Relaxed structures: P-4m2 HgCdTe2(100) [zincblende (110)] on Im-3 IrP3(110)

3 cells of HgCdTe2(100) on 2 of IrP3(110), with [011] along [001]; the film is strained by +0.5% and −0.1% in the plane and +0.0% along its normal. The learned potential PET-MAD placed the film on the substrate, for up to three pairs of terminations. DFT then relaxed up to 6 Å on each side of the interface, with the rest of the substrate held and the rest of the film rigid, and the same atoms of each slab alone.

The interface (15 Cd, 15 Hg, 32 Ir, 96 P and 30 Te atoms), relaxed in r2SCAN+rVV10:
188
Lattice="4.63 6.5479 0 -9.2601 6.5479 0 0 0 57.6" pbc="T T F"
Ir -5.734 6.607 6.571
Ir 1.211 6.607 6.571
P -6.832 8.446 7.11
P 0.113 8.446 7.11
P -2.92 3.401 7.184
P -5.235 9.949 7.184
P -6.838 4.897 7.503
P 0.107 4.897 7.503
P -1.164 2.177 8.38
P -4.564 6.794 8.387
P 2.382 6.794 8.387
P -3.479 8.725 8.38
P -8.208 5.834 9.04
P -1.263 5.834 9.04
Ir 1.155 1.664 9.097
Ir -3.417 4.891 9.138
Ir -1.16 8.212 9.097
Ir -5.732 11.438 9.138
P -5.569 3.976 9.176
P 1.376 3.976 9.176
P -2.391 3.036 10.046
P -6.005 7.76 9.994
P 0.941 7.76 9.994
P -4.706 9.584 10.046
P -6.896 4.879 10.735
P 0.049 4.879 10.735
P 0.033 1.418 11.164
P -3.629 6.042 11.165
P 3.316 6.042 11.165
P -2.282 7.966 11.164
Ir -1.157 3.274 11.975
Ir -5.788 6.548 11.975
Ir 1.157 6.548 11.975
Ir -3.473 9.822 11.975
P -2.346 5.139 12.763
P -7.942 7.047 12.763
P -0.997 7.047 12.763
P -4.661 11.686 12.763
P -2.346 1.659 13.195
P -4.661 8.207 13.195
P 0.031 3.523 13.984
P -5.627 5.344 13.984
P 1.318 5.344 13.984
P -2.284 10.071 13.984
P -0.997 0.705 14.848
Ir 1.157 1.637 14.81
P -3.633 2.569 14.772
Ir -3.473 4.911 14.81
Ir 3.473 4.911 14.81
P -3.312 7.253 14.848
Ir -1.157 8.185 14.81
P -5.948 9.117 14.772
P -1.318 4.478 15.636
P -6.976 6.298 15.636
P -0.031 6.298 15.636
P -3.633 11.025 15.636
P -2.284 1.615 16.425
P -4.599 8.163 16.425
P 0.997 2.775 16.857
P -4.599 4.683 16.857
P 2.346 4.683 16.857
P -1.318 9.323 16.857
Ir -1.157 3.274 17.645
Ir -5.788 6.548 17.645
Ir 1.157 6.548 17.645
Ir -3.473 9.822 17.645
P -3.312 3.773 18.434
P -6.976 8.412 18.434
P -0.031 8.412 18.434
P -5.627 10.321 18.434
P -6.976 4.933 18.866
P -0.031 4.933 18.866
P -0.997 2.07 19.654
P -4.599 6.797 19.654
P 2.346 6.797 19.654
P -3.312 8.618 19.654
P -8.264 5.843 20.443
P -1.318 5.843 20.443
Ir 1.157 1.637 20.481
P -5.627 3.979 20.518
P 1.318 3.979 20.518
Ir -3.473 4.911 20.481
Ir 3.473 4.911 20.481
Ir -1.157 8.185 20.481
P -2.346 3.025 21.307
P -5.949 7.751 21.307
P 0.997 7.751 21.307
P -4.661 9.572 21.307
P -6.914 4.889 22.095
P 0.031 4.889 22.095
P 0.031 1.409 22.527
P -3.633 6.049 22.527
P 3.312 6.049 22.527
P -2.284 7.957 22.527
Ir -1.163 3.274 23.338
Ir -5.779 6.538 23.293
Ir 1.154 6.555 23.328
Ir -3.465 9.815 23.297
P -7.938 7.042 24.108
P -4.658 11.7 24.071
P -2.345 5.141 24.154
P -0.994 7.061 24.166
P -4.667 8.201 24.511
P 2.266 8.216 24.586
P -5.584 5.301 25.242
P 0.057 3.492 25.333
P 1.314 5.347 25.346
P -2.252 10.028 25.273
P -5.999 9.154 26.006
Ir -5.767 11.477 26.089
P -1.008 0.73 26.249
Ir -3.499 4.912 26.213
P -3.372 7.284 26.238
Ir -8.082 8.173 26.163
Ir -1.2 8.205 26.216
P 0.986 9.121 26.217
P -3.611 11.057 26.79
P -6.815 6.202 26.923
P -1.248 4.536 26.954
P 0.046 6.297 26.987
P -4.804 8.275 27.688
P -2.152 1.808 27.847
P -5.013 4.744 28.1
P 1.155 2.696 28.313
P 2.871 4.287 28.354
P -1.62 9.401 28.35
Ir -3.926 10.082 28.723
Ir -0.92 3.484 28.862
Cd 2.204 6.456 29.553
Cd -6.525 7.76 29.922
Te -3.992 12.382 30.111
Cd -1.903 7.613 30.195
Te -4.318 5.743 30.278
Te -0.18 5.436 30.561
Te -1.889 2.01 32.158
Hg -4.183 10.755 32.34
Te -6.417 8.998 32.472
Hg -3.981 3.765 32.622
Te -1.912 9.046 32.596
Hg 0.32 3.664 32.754
Te -4.17 5.65 34.744
Te 0.46 5.65 34.744
Cd -6.484 7.272 34.743
Cd -1.854 7.272 34.743
Cd 2.776 7.272 34.743
Te -4.17 12.197 34.744
Te -1.816 2.358 37.045
Te -6.446 8.906 37.045
Te -1.816 8.906 37.045
Hg -4.122 3.998 37.05
Hg 0.508 3.998 37.05
Hg -4.122 10.546 37.05
Te -4.17 5.65 39.353
Te 0.46 5.65 39.353
Cd -6.484 7.272 39.351
Cd -1.854 7.272 39.351
Cd 2.776 7.272 39.351
Te -4.17 12.197 39.353
Te -1.816 2.358 41.654
Hg -4.122 3.998 41.659
Hg 0.508 3.998 41.659
Te -6.446 8.906 41.654
Te -1.816 8.906 41.654
Hg -4.122 10.546 41.659
Te -4.17 5.65 43.961
Te 0.46 5.65 43.961
Cd -6.484 7.272 43.96
Cd -1.854 7.272 43.96
Cd 2.776 7.272 43.96
Te -4.17 12.197 43.961
Te -1.816 2.358 46.262
Hg -4.122 3.998 46.267
Hg 0.508 3.998 46.267
Te -6.446 8.906 46.262
Te -1.816 8.906 46.262
Hg -4.122 10.546 46.267
Te -4.143 5.708 48.543
Te 0.487 5.708 48.543
Te -4.143 12.256 48.543
Cd -6.458 7.354 48.643
Cd -1.828 7.354 48.643
Cd 2.802 7.354 48.643
Hg -4.137 3.55 50.283
Hg 0.493 3.55 50.283
Hg -4.137 10.098 50.283
Te -1.826 2.236 51.077
Te -6.456 8.784 51.077
Te -1.826 8.784 51.077

The strained slab of P-4m2 HgCdTe2(100) [zincblende (110)] alone (15 Cd, 15 Hg and 30 Te atoms), relaxed in r2SCAN+rVV10:
60
Lattice="4.63 6.5479 0 -9.2601 6.5479 0 0 0 34.56" pbc="T T F"
Te -4.143 5.617 6.705
Te 0.487 5.618 6.705
Te -4.143 12.165 6.705
Cd -6.458 6.92 7.525
Cd -1.828 6.921 7.525
Cd 2.802 6.921 7.525
Hg -4.141 4.2 9.114
Hg 0.489 4.201 9.113
Hg -4.141 10.749 9.114
Te -1.827 2.514 9.282
Te -6.457 9.061 9.282
Te -1.827 9.062 9.282
Te -4.15 5.733 11.531
Te 0.48 5.733 11.531
Cd -6.465 7.356 11.53
Cd -1.835 7.356 11.53
Cd 2.795 7.356 11.53
Te -4.15 12.281 11.531
Te -1.797 2.442 13.832
Hg -4.103 4.081 13.837
Hg 0.527 4.081 13.837
Te -6.427 8.99 13.832
Te -1.797 8.99 13.832
Hg -4.103 10.629 13.837
Te -4.15 5.733 16.139
Te 0.48 5.733 16.139
Cd -6.465 7.356 16.138
Cd -1.835 7.356 16.138
Cd 2.795 7.356 16.138
Te -4.15 12.281 16.139
Te -1.797 2.442 18.441
Hg -4.103 4.081 18.446
Hg 0.527 4.081 18.446
Te -6.427 8.99 18.441
Te -1.797 8.99 18.441
Hg -4.103 10.629 18.446
Te -4.15 5.733 20.748
Te 0.48 5.733 20.748
Cd -6.465 7.356 20.746
Cd -1.835 7.356 20.746
Cd 2.795 7.356 20.746
Te -4.15 12.281 20.748
Te -1.797 2.442 23.049
Te -6.427 8.99 23.049
Te -1.797 8.99 23.049
Hg -4.103 4.081 23.054
Hg 0.527 4.081 23.054
Hg -4.103 10.629 23.054
Te -4.124 5.792 25.33
Te 0.506 5.792 25.33
Te -4.124 12.34 25.33
Cd -6.439 7.437 25.429
Cd -1.809 7.437 25.429
Cd 2.821 7.437 25.429
Hg -4.117 3.634 27.069
Hg 0.513 3.634 27.069
Hg -4.117 10.182 27.069
Te -1.806 2.319 27.864
Te -6.436 8.867 27.864
Te -1.806 8.867 27.864

The interface (15 Cd, 15 Hg, 32 Ir, 96 P and 30 Te atoms), relaxed in r2SCAN+rVV10:
188
Lattice="4.63 6.5479 0 -9.2601 6.5479 0 0 0 57.6" pbc="T T F"
Ir -5.734 6.607 6.527
Ir 1.211 6.607 6.527
P -2.92 3.401 7.14
P -6.832 8.446 7.066
P 0.113 8.446 7.066
P -5.235 9.949 7.14
P -6.838 4.897 7.459
P 0.107 4.897 7.459
P -1.164 2.177 8.335
P -4.564 6.794 8.343
P 2.382 6.794 8.343
P -3.479 8.725 8.335
P -8.208 5.834 8.996
P -1.263 5.834 8.996
Ir 1.155 1.664 9.053
P -5.569 3.976 9.132
P 1.376 3.976 9.132
Ir -3.417 4.891 9.094
Ir -1.16 8.212 9.053
Ir -5.732 11.438 9.094
P -6.005 7.76 9.95
P 0.941 7.76 9.95
P -2.391 3.036 10.002
P -4.706 9.584 10.002
P -6.896 4.879 10.691
P 0.049 4.879 10.691
P 0.033 1.418 11.12
P -3.629 6.042 11.121
P 3.316 6.042 11.121
P -2.282 7.966 11.12
Ir -1.157 3.274 11.931
Ir -5.788 6.548 11.931
Ir 1.157 6.548 11.931
Ir -3.473 9.822 11.931
P -2.346 5.139 12.719
P -7.942 7.047 12.719
P -0.997 7.047 12.719
P -4.661 11.686 12.719
P -2.346 1.659 13.151
P -4.661 8.207 13.151
P 0.031 3.523 13.94
P -5.627 5.344 13.94
P 1.318 5.344 13.94
P -2.284 10.071 13.94
P -3.633 2.569 14.728
P -5.948 9.117 14.728
P -0.997 0.705 14.804
Ir 1.157 1.637 14.766
Ir -3.473 4.911 14.766
Ir 3.473 4.911 14.766
P -3.312 7.253 14.804
Ir -1.157 8.185 14.766
P -1.318 4.478 15.592
P -6.976 6.298 15.592
P -0.031 6.298 15.592
P -3.633 11.025 15.592
P -2.284 1.615 16.381
P -4.599 8.163 16.381
P 0.997 2.775 16.813
P -4.599 4.683 16.813
P 2.346 4.683 16.813
P -1.318 9.323 16.813
Ir -1.157 3.274 17.601
Ir -5.788 6.548 17.601
Ir 1.157 6.548 17.601
Ir -3.473 9.822 17.601
P -3.312 3.773 18.39
P -6.976 8.412 18.39
P -0.031 8.412 18.39
P -5.627 10.321 18.39
P -6.976 4.933 18.822
P -0.031 4.933 18.822
P -0.997 2.07 19.61
P -4.599 6.797 19.61
P 2.346 6.797 19.61
P -3.312 8.618 19.61
Ir 1.157 1.637 20.437
Ir -3.473 4.911 20.437
Ir 3.473 4.911 20.437
P -8.264 5.843 20.399
P -1.318 5.843 20.399
Ir -1.157 8.185 20.437
P -5.627 3.979 20.474
P 1.318 3.979 20.474
P -2.346 3.025 21.263
P -5.949 7.751 21.263
P 0.997 7.751 21.263
P -4.661 9.572 21.263
P -6.914 4.889 22.051
P 0.031 4.889 22.051
P 0.031 1.409 22.483
P -3.633 6.049 22.483
P 3.312 6.049 22.483
P -2.284 7.957 22.483
Ir 1.171 6.535 23.249
Ir -1.156 3.27 23.266
Ir -5.788 6.558 23.29
Ir -3.474 9.83 23.291
P -1.002 7.028 24.031
P -2.36 5.142 24.064
P -7.937 7.057 24.103
P -4.66 11.693 24.105
P -4.669 8.22 24.545
P 2.294 8.191 24.472
P 0.075 3.494 25.241
P 1.365 5.299 25.235
P -5.616 5.359 25.318
P -2.238 10.061 25.274
Ir -1.129 8.164 26.033
P 0.961 9.128 25.983
Ir 1.144 1.663 26.142
Ir -3.463 4.929 26.126
P -1.017 0.725 26.177
P -3.307 7.299 26.2
P -5.956 9.143 26.154
Ir -5.778 11.456 26.176
P -0.001 6.238 26.735
P -1.276 4.512 26.767
P -6.91 6.334 26.939
P -3.526 11.067 26.909
P -2.336 1.752 27.651
P -4.391 8.367 27.855
P 0.851 2.798 28.286
P 2.325 4.616 28.303
P -1.017 8.993 28.275
P -3.981 4.082 28.379
Ir -1.442 3.495 28.729
Ir -3.025 10.016 28.811
Hg 1.061 6.75 29.258
Hg -7.329 7.567 29.732
Hg -3.364 7.223 30.019
Te -5.076 11.252 30.009
Te -5.718 5.011 30.142
Te -1.125 5.46 30.48
Te 1.466 8.142 32.198
Cd -1.051 3.378 32.498
Te -7.925 8.348 32.452
Te -3.234 8.51 32.542
Cd -0.697 9.874 32.492
Cd -5.67 9.98 32.474
Te -5.501 5.087 34.722
Te -0.871 5.087 34.722
Hg -7.807 6.726 34.727
Hg -3.177 6.726 34.727
Hg 1.453 6.726 34.727
Te -5.501 11.635 34.722
Cd -0.909 3.453 37.028
Te -7.855 8.378 37.029
Te -3.225 8.378 37.029
Te 1.405 8.378 37.029
Cd -5.539 10.001 37.028
Cd -0.909 10.001 37.028
Te -5.501 5.087 39.33
Te -0.871 5.087 39.33
Hg -7.807 6.726 39.335
Hg -3.177 6.726 39.335
Hg 1.453 6.726 39.335
Te -5.501 11.635 39.33
Cd -0.909 3.453 41.636
Te -7.855 8.378 41.638
Te -3.225 8.378 41.638
Te 1.405 8.378 41.638
Cd -5.539 10.001 41.636
Cd -0.909 10.001 41.636
Te -5.501 5.087 43.939
Te -0.871 5.087 43.939
Hg -7.807 6.726 43.944
Hg -3.177 6.726 43.944
Hg 1.453 6.726 43.944
Te -5.501 11.635 43.939
Cd -0.909 3.453 46.245
Te -7.855 8.378 46.246
Te -3.225 8.378 46.246
Te 1.405 8.378 46.246
Cd -5.539 10.001 46.245
Cd -0.909 10.001 46.245
Te -5.523 5.155 48.496
Te -0.893 5.155 48.496
Te -5.523 11.703 48.496
Hg -7.832 6.847 48.663
Hg -3.202 6.847 48.663
Hg 1.428 6.847 48.663
Cd -0.899 3.021 50.265
Cd -5.529 9.569 50.265
Cd -0.899 9.569 50.265
Te -7.846 8.245 51.083
Te -3.216 8.245 51.083
Te 1.415 8.245 51.083

The strained slab of P-4m2 HgCdTe2(100) [zincblende (110)] alone (15 Cd, 15 Hg and 30 Te atoms), relaxed in r2SCAN+rVV10:
60
Lattice="4.63 6.5479 0 -9.2601 6.5479 0 0 0 34.56" pbc="T T F"
Te -5.579 5.016 6.712
Te -0.949 5.016 6.712
Te -5.579 11.564 6.712
Hg -7.894 6.305 7.521
Hg -3.263 6.305 7.522
Hg 1.366 6.305 7.521
Cd -0.95 3.567 9.116
Cd -5.58 10.115 9.115
Cd -0.95 10.115 9.116
Te -7.894 8.475 9.252
Te -3.264 8.475 9.252
Te 1.366 8.475 9.252
Te -5.567 5.123 11.503
Te -0.937 5.123 11.503
Hg -7.873 6.763 11.508
Hg -3.243 6.763 11.508
Hg 1.387 6.763 11.508
Te -5.567 11.671 11.503
Cd -0.975 3.49 13.809
Te -7.921 8.415 13.81
Te -3.291 8.415 13.81
Te 1.339 8.415 13.81
Cd -5.605 10.037 13.809
Cd -0.975 10.037 13.809
Te -5.567 5.123 16.111
Te -0.937 5.123 16.111
Hg -7.873 6.763 16.117
Hg -3.243 6.763 16.117
Hg 1.387 6.763 16.117
Te -5.567 11.671 16.111
Cd -0.975 3.49 18.417
Te -7.921 8.415 18.419
Te -3.291 8.415 18.419
Te 1.339 8.415 18.419
Cd -5.605 10.037 18.417
Cd -0.975 10.037 18.417
Te -5.567 5.123 20.72
Te -0.937 5.123 20.72
Hg -7.873 6.763 20.725
Hg -3.243 6.763 20.725
Hg 1.387 6.763 20.725
Te -5.567 11.671 20.72
Cd -0.975 3.49 23.026
Te -7.921 8.415 23.027
Te -3.291 8.415 23.027
Te 1.339 8.415 23.027
Cd -5.605 10.037 23.026
Cd -0.975 10.037 23.026
Te -5.589 5.192 25.278
Te -0.958 5.192 25.278
Te 3.671 5.192 25.278
Hg -7.898 6.884 25.444
Hg -3.268 6.884 25.444
Hg 1.363 6.884 25.444
Cd -0.965 3.058 27.046
Cd -5.595 9.606 27.046
Cd -0.965 9.606 27.046
Te -7.911 8.282 27.864
Te -3.281 8.282 27.864
Te 1.349 8.282 27.864
